Relaxed structures: Fm-3m Pb(100) on I-42m Ag2BaGeS4(001)

4 cells of Pb(100) on 1 of Ag2BaGeS4(001), with [01-1] along [010]; the film is strained by −2.9% and −2.9% in the plane and +5.3% along its normal. The learned potential PET-MAD placed the film on the substrate, for up to three pairs of terminations. DFT then relaxed up to 6 Å on each side of the interface, with the rest of the substrate held and the rest of the film rigid, and the same atoms of each slab alone.

The interface (Ag12Ba6Ge6Pb20S24), relaxed in r2SCAN+rVV10:
68
Lattice="6.8125 0 0 0 6.8125 0 0 0 50.4" pbc="T T F"
S 1.258 1.415 7.285
S 5.536 5.429 7.272
Ag 6.803 3.42 7.367
Ge 6.805 0.008 8.449
Ba 3.406 3.408 8.711
S 5.498 1.253 9.782
S 1.311 5.57 9.765
Ag 0 3.415 10.471
Ag 3.403 0 10.581
S 2.094 2.119 11.354
S 4.715 4.698 11.355
Ba 0 0 12.584
Ge 3.406 3.406 12.584
S 4.7 2.113 13.835
S 2.113 4.7 13.835
Ag 3.406 0 14.585
Ag 0 3.406 14.585
S 1.293 1.293 15.334
S 5.519 5.519 15.334
Ge 0 0 16.585
Ba 3.406 3.406 16.585
S 5.519 1.293 17.836
S 1.293 5.519 17.836
Ag 3.406 0 18.585
Ag 0 3.406 18.585
S 2.113 2.113 19.334
S 4.7 4.7 19.334
Ba 0 0 20.585
Ge 3.406 3.406 20.585
S 4.7 2.113 21.836
S 2.113 4.7 21.836
Ag 3.406 0 22.586
Ag 0 3.406 22.586
S 1.293 1.293 23.335
S 5.519 5.519 23.335
Ge 0 0 24.586
Ba 3.406 3.406 24.586
S 5.518 1.289 25.844
S 1.296 5.522 25.843
Ag 0.002 3.405 26.478
Ag 3.408 6.81 26.789
S 2.106 2.118 27.368
S 4.71 4.69 27.369
Ge 3.41 3.401 28.644
Ba 0.003 6.809 28.554
S 4.713 2.049 29.847
S 2.108 4.754 29.847
Ag 3.412 6.807 30.279
Pb 5.151 3.214 32.586
Pb 1.684 3.583 32.586
Pb 1.603 0.313 32.686
Pb 5.235 6.484 32.678
Pb 3.425 1.67 35.149
Pb 3.411 5.132 35.145
Pb 0.04 1.719 35.287
Pb 6.795 5.079 35.284
Pb 1.716 3.399 37.778
Pb 5.123 3.399 37.778
Pb 1.716 6.805 37.778
Pb 5.123 6.805 37.778
Pb 0.006 1.69 40.488
Pb 3.413 1.69 40.488
Pb 0.006 5.097 40.488
Pb 3.413 5.097 40.488
Pb 1.714 3.394 42.989
Pb 5.12 3.394 42.989
Pb 1.714 6.8 42.989
Pb 5.12 6.8 42.989

The strained slab of Fm-3m Pb(100) alone (Pb20), relaxed in r2SCAN+rVV10:
20
Lattice="6.8125 0 0 0 6.8125 0 0 0 24" pbc="T T F"
Pb 1.724 0.004 6.869
Pb 1.718 3.408 6.869
Pb 5.121 3.395 6.869
Pb 5.122 6.805 6.87
Pb 0.009 1.698 9.339
Pb 3.415 1.7 9.343
Pb 0.009 5.104 9.336
Pb 3.415 5.106 9.341
Pb 1.73 3.401 11.99
Pb 5.136 3.401 11.99
Pb 1.73 6.808 11.99
Pb 5.136 6.808 11.99
Pb 0.02 1.693 14.7
Pb 3.426 1.693 14.7
Pb 0.02 5.1 14.7
Pb 3.426 5.1 14.7
Pb 1.727 3.397 17.201
Pb 5.134 3.397 17.201
Pb 1.727 6.803 17.201
Pb 5.134 6.803 17.201
